Relaxed crystal structures

WOTe7Cl5 (Pcca), relaxed in r2SCAN+rVV10:
{"group": "Pcca", "cell": {"a": 26.141, "b": 8.204, "c": 7.702}, "sites": [["W", "4d", 0.25, 0, 0.2124], ["O", "4d", 0.25, 0, 0.4863], ["Te", "4b", 0, 0.5, 0], ["Te", "8f", 0.0689, 0.2202, 0.0431], ["Te", "8f", 0.088, 0.2838, 0.4099], ["Te", "8f", 0.1406, 0.4254, 0.889], ["Cl", "4c", 0, 0.9733, 0.25], ["Cl", "8f", 0.1619, 0.0501, 0.7469], ["Cl", "8f", 0.2346, 0.2809, 0.2481]]}

W6TeBr3Cl7 (R32), relaxed in r2SCAN+rVV10:
{"group": "R32", "cell": {"a": 10.169, "c": 30.797}, "sites": [["W", "18f", 0.1541, 0.1404, 0.2867], ["W", "18f", 0.8467, 0.86, 0.2167], ["Cl", "18f", 0.0242, 0.2951, 0.2827], ["Cl", "18f", 0.974, 0.7035, 0.2184], ["Te", "6c", 0, 0, 0.3612], ["Cl", "6c", 0, 0, 0.1511], ["Br", "9d", 0.7295, 0, 0], ["Br", "9e", 0.2826, 0, 0.5]]}

La3WO6Cl3 (P63/m), relaxed in r2SCAN+rVV10:
{"group": "P6_3/m", "cell": {"a": 9.398, "c": 5.425}, "sites": [["W", "2c", "1/3", "2/3", 0.25], ["La", "6h", 0.5953, 0.6859, 0.75], ["O", "12i", 0.3632, 0.5263, 0.022], ["Cl", "6h", 0.7595, 0.8078, 0.25]]}

W6OBr3Cl7 (R32), relaxed in r2SCAN+rVV10:
{"group": "R32", "cell": {"a": 9.46, "c": 32.346}, "sites": [["W", "18f", 0.1651, 0.1384, 0.2837], ["W", "18f", 0.8295, 0.8569, 0.217], ["Cl", "18f", 0.0544, 0.3284, 0.2813], ["Cl", "18f", 0.9484, 0.6724, 0.2193], ["O", "6c", 0, 0, 0.33], ["Cl", "6c", 0, 0, 0.1555], ["Br", "9d", 0.7448, 0, 0], ["Br", "9e", 0.2494, 0, 0.5]]}

La12W4O25Cl10 (P1), relaxed in r2SCAN+rVV10:
{"group": "P1", "cell": {"a": 9.305, "b": 9.363, "c": 10.816, "alpha": 90.31, "beta": 89.35, "gamma": 119.29}, "sites": [["W", "1a", 0.3333, 0.6667, 0.125], ["W", "1a", 0.3403, 0.6684, 0.6231], ["W", "1a", 0.6779, 0.3304, 0.3763], ["W", "1a", 0.67, 0.3292, 0.8804], ["La", "1a", 0.6067, 0.6882, 0.376], ["La", "1a", 0.3162, 0.9137, 0.3763], ["La", "1a", 0.1204, 0.3857, 0.3762], ["La", "1a", 0.5951, 0.6778, 0.8779], ["La", "1a", 0.3146, 0.909, 0.8749], ["La", "1a", 0.0981, 0.4105, 0.8693], ["La", "1a", 0.3951, 0.3031, 0.1502], ["La", "1a", 0.6824, 0.0832, 0.1257], ["La", "1a", 0.911, 0.5882, 0.1272], ["La", "1a", 0.4143, 0.3138, 0.6264], ["La", "1a", 0.691, 0.0891, 0.6263], ["La", "1a", 0.9132, 0.5902, 0.6238], ["O", "1a", 0.3483, 0.5115, 0.0162], ["O", "1a", 0.4757, 0.8305, 0.0079], ["O", "1a", 0.1637, 0.6381, 0.0082], ["O", "1a", 0.3807, 0.5404, 0.2397], ["O", "1a", 0.4723, 0.842, 0.2374], ["O", "1a", 0.1608, 0.6253, 0.2375], ["O", "1a", 0.3765, 0.5261, 0.513], ["O", "1a", 0.4814, 0.8381, 0.5092], ["O", "1a", 0.172, 0.6352, 0.5108], ["O", "1a", 0.3658, 0.5256, 0.7406], ["O", "1a", 0.4774, 0.8372, 0.7384], ["O", "1a", 0.1673, 0.6392, 0.7384], ["O", "1a", 0.6517, 0.4741, 0.264], ["O", "1a", 0.5288, 0.1611, 0.2644], ["O", "1a", 0.8432, 0.3483, 0.2587], ["O", "1a", 0.6489, 0.4741, 0.4911], ["O", "1a", 0.5269, 0.1633, 0.4905], ["O", "1a", 0.8421, 0.3536, 0.4905], ["O", "1a", 0.6382, 0.4689, 0.7633], ["O", "1a", 0.5293, 0.1624, 0.7624], ["O", "1a", 0.8414, 0.3599, 0.7624], ["O", "1a", 0.6422, 0.4699, 0.992], ["O", "1a", 0.53, 0.1564, 0.9902], ["O", "1a", 0.8435, 0.354, 0.9925], ["O", "1a", 0.2447, 0.238, 0.3265], ["Cl", "1a", 0.7659, 0.8085, 0.125], ["Cl", "1a", 0.1895, 0.9452, 0.1282], ["Cl", "1a", 0.8202, 0.0447, 0.3701], ["Cl", "1a", 0.9584, 0.7606, 0.3769], ["Cl", "1a", 0.7629, 0.8051, 0.6279], ["Cl", "1a", 0.1936, 0.9545, 0.6234], ["Cl", "1a", 0.0573, 0.2329, 0.6245], ["Cl", "1a", 0.2383, 0.1901, 0.8869], ["Cl", "1a", 0.8176, 0.0461, 0.8802], ["Cl", "1a", 0.9516, 0.7546, 0.8747]]}

La6CuW2O13Cl5 (P-1), relaxed in r2SCAN+rVV10:
{"group": "P-1", "cell": {"a": 9.336, "b": 9.459, "c": 10.779, "alpha": 89.91, "beta": 90.17, "gamma": 119.81}, "sites": [["W", "2i", 0.3406, 0.6712, 0.1237], ["W", "2i", 0.6705, 0.3312, 0.3728], ["La", "2i", 0.6053, 0.691, 0.3927], ["La", "2i", 0.3227, 0.9059, 0.3723], ["La", "2i", 0.1129, 0.4049, 0.3729], ["La", "2i", 0.4011, 0.3175, 0.1397], ["La", "2i", 0.6877, 0.0898, 0.122], ["La", "2i", 0.9073, 0.5898, 0.1232], ["O", "2i", 0.3654, 0.5296, 0.0111], ["O", "2i", 0.4759, 0.8403, 0.0095], ["O", "2i", 0.1647, 0.64, 0.0102], ["O", "2i", 0.3752, 0.5371, 0.2411], ["O", "2i", 0.4812, 0.8429, 0.2386], ["O", "2i", 0.1686, 0.639, 0.2383], ["O", "2i", 0.6486, 0.4786, 0.2625], ["O", "2i", 0.5257, 0.1644, 0.2593], ["O", "2i", 0.8399, 0.3589, 0.2596], ["O", "2i", 0.6372, 0.4698, 0.4879], ["O", "2i", 0.5202, 0.1612, 0.4874], ["O", "2i", 0.8352, 0.3588, 0.4898], ["O", "2i", 0.2602, 0.2494, 0.3789], ["Cu", "2i", 0.084, 0.0427, 0.3752], ["Cl", "2i", 0.7582, 0.8044, 0.125], ["Cl", "2i", 0.1894, 0.9536, 0.1282], ["Cl", "2i", 0.051, 0.2396, 0.1249], ["Cl", "2i", 0.8154, 0.0504, 0.3759], ["Cl", "2i", 0.9584, 0.7733, 0.3736]]}

Nd6CuW2O13Cl5 (P-1), relaxed in r2SCAN+rVV10:
{"group": "P-1", "cell": {"a": 9.186, "b": 9.331, "c": 10.626, "alpha": 89.95, "beta": 90.05, "gamma": 119.8}, "sites": [["W", "2i", 0.3412, 0.6718, 0.1225], ["W", "2i", 0.6702, 0.3312, 0.3728], ["Nd", "2i", 0.6042, 0.6909, 0.3921], ["Nd", "2i", 0.3222, 0.905, 0.3724], ["Nd", "2i", 0.1143, 0.4069, 0.372], ["Nd", "2i", 0.3989, 0.3155, 0.1423], ["Nd", "2i", 0.6885, 0.0898, 0.1222], ["Nd", "2i", 0.9065, 0.5899, 0.123], ["O", "2i", 0.3657, 0.5276, 0.0095], ["O", "2i", 0.4787, 0.843, 0.0075], ["O", "2i", 0.1626, 0.6403, 0.0082], ["O", "2i", 0.3754, 0.5363, 0.2427], ["O", "2i", 0.4842, 0.8448, 0.2397], ["O", "2i", 0.1662, 0.6392, 0.2393], ["O", "2i", 0.6482, 0.4804, 0.2609], ["O", "2i", 0.524, 0.1619, 0.2579], ["O", "2i", 0.843, 0.3596, 0.2588], ["O", "2i", 0.638, 0.4726, 0.4891], ["O", "2i", 0.5172, 0.1593, 0.489], ["O", "2i", 0.837, 0.3587, 0.4919], ["O", "2i", 0.2661, 0.2508, 0.374], ["Cu", "2i", 0.0867, 0.0421, 0.373], ["Cl", "2i", 0.7598, 0.8056, 0.1246], ["Cl", "2i", 0.1885, 0.9523, 0.128], ["Cl", "2i", 0.0513, 0.2401, 0.1254], ["Cl", "2i", 0.8154, 0.0501, 0.3757], ["Cl", "2i", 0.9557, 0.7697, 0.3752]]}

La4Ac2CuW2O13Cl5 (P-1), relaxed in r2SCAN+rVV10:
{"group": "P-1", "cell": {"a": 9.451, "b": 9.59, "c": 10.854, "alpha": 89.95, "beta": 90.07, "gamma": 120.43}, "sites": [["W", "2i", 0.338, 0.6712, 0.1232], ["W", "2i", 0.6741, 0.3316, 0.3732], ["Ac", "2i", 0.6103, 0.6951, 0.3908], ["La", "2i", 0.3257, 0.904, 0.3725], ["La", "2i", 0.1111, 0.4071, 0.3723], ["Ac", "2i", 0.3944, 0.3115, 0.14], ["La", "2i", 0.6848, 0.0901, 0.1222], ["La", "2i", 0.9076, 0.5875, 0.1232], ["O", "2i", 0.3613, 0.5311, 0.0116], ["O", "2i", 0.4747, 0.8409, 0.0103], ["O", "2i", 0.164, 0.639, 0.0104], ["O", "2i", 0.3711, 0.5396, 0.2402], ["O", "2i", 0.4804, 0.8435, 0.2373], ["O", "2i", 0.1679, 0.639, 0.2378], ["O", "2i", 0.6537, 0.4774, 0.263], ["O", "2i", 0.5288, 0.1637, 0.2609], ["O", "2i", 0.8419, 0.3605, 0.2603], ["O", "2i", 0.6427, 0.4684, 0.4873], ["O", "2i", 0.5221, 0.1604, 0.4863], ["O", "2i", 0.8366, 0.3588, 0.4898], ["O", "2i", 0.2555, 0.2522, 0.3753], ["Cu", "2i", 0.0892, 0.043, 0.3745], ["Cl", "2i", 0.7625, 0.8067, 0.1246], ["Cl", "2i", 0.1893, 0.9464, 0.1276], ["Cl", "2i", 0.0441, 0.2402, 0.124], ["Cl", "2i", 0.8174, 0.0567, 0.3752], ["Cl", "2i", 0.9657, 0.7776, 0.3737]]}

La2AcWO6Cl3 (P21/m), relaxed in r2SCAN+rVV10:
{"group": "P2_1/m", "cell": {"a": 9.435, "b": 5.469, "c": 9.496, "beta": 119.56}, "sites": [["La", "2e", 0.091, 0.25, 0.4084], ["La", "2e", 0.592, 0.25, 0.6828], ["Ac", "2e", 0.3085, 0.25, 0.9106], ["W", "2e", 0.6665, 0.25, 0.3356], ["O", "4f", 0.1623, 0.5247, 0.6349], ["O", "4f", 0.3639, 0.5232, 0.5262], ["O", "4f", 0.472, 0.5234, 0.8311], ["Cl", "2e", 0.2417, 0.25, 0.1996], ["Cl", "2e", 0.8126, 0.25, 0.0457], ["Cl", "2e", 0.9441, 0.25, 0.7526]]}

La5ThW2O13Cl5 (P-1), relaxed in r2SCAN+rVV10:
{"group": "P-1", "cell": {"a": 9.269, "b": 9.328, "c": 10.709, "alpha": 90.28, "beta": 89.11, "gamma": 118.82}, "sites": [["W", "2i", 0.3388, 0.6729, 0.1195], ["W", "2i", 0.6736, 0.3326, 0.3796], ["La", "2i", 0.6012, 0.6925, 0.3826], ["La", "2i", 0.312, 0.9171, 0.3724], ["La", "2i", 0.1121, 0.395, 0.3719], ["Th", "2i", 0.3978, 0.3113, 0.1556], ["La", "2i", 0.6897, 0.0873, 0.1252], ["La", "2i", 0.9094, 0.5913, 0.1281], ["O", "2i", 0.368, 0.5276, 0.0112], ["O", "2i", 0.4775, 0.8404, 0.005], ["O", "2i", 0.1661, 0.6434, 0.0061], ["O", "2i", 0.3771, 0.5389, 0.24], ["O", "2i", 0.4738, 0.843, 0.2376], ["O", "2i", 0.1644, 0.6351, 0.2364], ["O", "2i", 0.6459, 0.4766, 0.2605], ["O", "2i", 0.5301, 0.1667, 0.2598], ["O", "2i", 0.8417, 0.3573, 0.2632], ["O", "2i", 0.6388, 0.4764, 0.4897], ["O", "2i", 0.5246, 0.1615, 0.49], ["O", "2i", 0.8364, 0.3599, 0.4943], ["O", "2i", 0.2875, 0.249, 0.3399], ["Cl", "2i", 0.7565, 0.8042, 0.1228], ["Cl", "2i", 0.1864, 0.9543, 0.1283], ["Cl", "2i", 0.0535, 0.2408, 0.122], ["Cl", "2i", 0.8171, 0.0455, 0.3786], ["Cl", "2i", 0.9501, 0.7674, 0.3786]]}

La6NiW2O13Cl5 (P-1), relaxed in r2SCAN+rVV10:
{"group": "P-1", "cell": {"a": 9.312, "b": 9.431, "c": 10.794, "alpha": 89.8, "beta": 90.36, "gamma": 119.56}, "sites": [["W", "2i", 0.3397, 0.6704, 0.1262], ["W", "2i", 0.6698, 0.33, 0.3726], ["La", "2i", 0.6071, 0.6916, 0.3929], ["La", "2i", 0.3203, 0.908, 0.3729], ["La", "2i", 0.1124, 0.404, 0.3747], ["La", "2i", 0.404, 0.3175, 0.1339], ["La", "2i", 0.6878, 0.0901, 0.1213], ["La", "2i", 0.907, 0.589, 0.1229], ["O", "2i", 0.3656, 0.5295, 0.0112], ["O", "2i", 0.4754, 0.8392, 0.0103], ["O", "2i", 0.1647, 0.6405, 0.0112], ["O", "2i", 0.3735, 0.5335, 0.241], ["O", "2i", 0.48, 0.8422, 0.2395], ["O", "2i", 0.1679, 0.6384, 0.2391], ["O", "2i", 0.6462, 0.4767, 0.2619], ["O", "2i", 0.5243, 0.1633, 0.259], ["O", "2i", 0.8385, 0.3566, 0.2589], ["O", "2i", 0.6355, 0.4677, 0.4875], ["O", "2i", 0.5209, 0.16, 0.487], ["O", "2i", 0.8359, 0.3583, 0.4889], ["O", "2i", 0.2509, 0.2405, 0.3922], ["Ni", "2i", 0.0664, 0.04, 0.3946], ["Cl", "2i", 0.758, 0.8042, 0.1254], ["Cl", "2i", 0.1886, 0.9551, 0.129], ["Cl", "2i", 0.0523, 0.24, 0.1256], ["Cl", "2i", 0.818, 0.0489, 0.3755], ["Cl", "2i", 0.957, 0.7665, 0.3705]]}

SrLa5ZnW2O13Cl5 (P-1), relaxed in r2SCAN+rVV10:
{"group": "P-1", "cell": {"a": 9.376, "b": 9.441, "c": 10.842, "alpha": 90.08, "beta": 90.85, "gamma": 119.75}, "sites": [["W", "2i", 0.3364, 0.6701, 0.1258], ["W", "2i", 0.6703, 0.3323, 0.3699], ["La", "2i", 0.6036, 0.6888, 0.392], ["La", "2i", 0.3271, 0.9072, 0.3749], ["La", "2i", 0.1162, 0.4099, 0.3745], ["Sr", "2i", 0.4085, 0.3243, 0.1283], ["La", "2i", 0.6825, 0.0886, 0.123], ["La", "2i", 0.9038, 0.5835, 0.1236], ["O", "2i", 0.3508, 0.5265, 0.0136], ["O", "2i", 0.4722, 0.8414, 0.0141], ["O", "2i", 0.1603, 0.6458, 0.0117], ["O", "2i", 0.3713, 0.5385, 0.2439], ["O", "2i", 0.4806, 0.844, 0.2413], ["O", "2i", 0.1662, 0.6399, 0.2389], ["O", "2i", 0.6555, 0.4825, 0.265], ["O", "2i", 0.5279, 0.1609, 0.2617], ["O", "2i", 0.8397, 0.3563, 0.2595], ["O", "2i", 0.6359, 0.4704, 0.4886], ["O", "2i", 0.5194, 0.1629, 0.4879], ["O", "2i", 0.8343, 0.3585, 0.4881], ["O", "2i", 0.2335, 0.2249, 0.3867], ["Zn", "2i", 0.0654, 0.05, 0.3018], ["Cl", "2i", 0.7612, 0.8075, 0.1295], ["Cl", "2i", 0.1836, 0.9602, 0.1365], ["Cl", "2i", 0.0455, 0.2264, 0.1296], ["Cl", "2i", 0.819, 0.0475, 0.3773], ["Cl", "2i", 0.9642, 0.777, 0.3733]]}

SrLa5W2O12Cl5 (P-1), relaxed in r2SCAN+rVV10:
{"group": "P-1", "cell": {"a": 9.407, "b": 9.405, "c": 10.855, "alpha": 90, "beta": 89.92, "gamma": 120.47}, "sites": [["W", "2i", 0.3274, 0.6631, 0.1224], ["W", "2i", 0.6639, 0.3376, 0.3734], ["La", "2i", 0.5866, 0.6806, 0.3664], ["La", "2i", 0.3172, 0.9002, 0.3752], ["La", "2i", 0.0874, 0.4076, 0.3728], ["Sr", "2i", 0.4012, 0.3117, 0.1171], ["La", "2i", 0.6828, 0.0896, 0.1256], ["La", "2i", 0.907, 0.5977, 0.1233], ["O", "2i", 0.3516, 0.5239, 0.0134], ["O", "2i", 0.469, 0.8397, 0.015], ["O", "2i", 0.1576, 0.6377, 0.0108], ["O", "2i", 0.3512, 0.5207, 0.2437], ["O", "2i", 0.4732, 0.8329, 0.241], ["O", "2i", 0.1577, 0.6363, 0.2393], ["O", "2i", 0.6378, 0.4763, 0.2624], ["O", "2i", 0.5215, 0.1616, 0.2658], ["O", "2i", 0.8343, 0.3634, 0.2619], ["O", "2i", 0.6405, 0.4827, 0.4911], ["O", "2i", 0.5149, 0.1689, 0.49], ["O", "2i", 0.8325, 0.3626, 0.4898], ["Cl", "2i", 0.7604, 0.8105, 0.1263], ["Cl", "2i", 0.1909, 0.9525, 0.133], ["Cl", "2i", 0.0429, 0.231, 0.1321], ["Cl", "2i", 0.8098, 0.0453, 0.3813], ["Cl", "2i", 0.9529, 0.7703, 0.383]]}
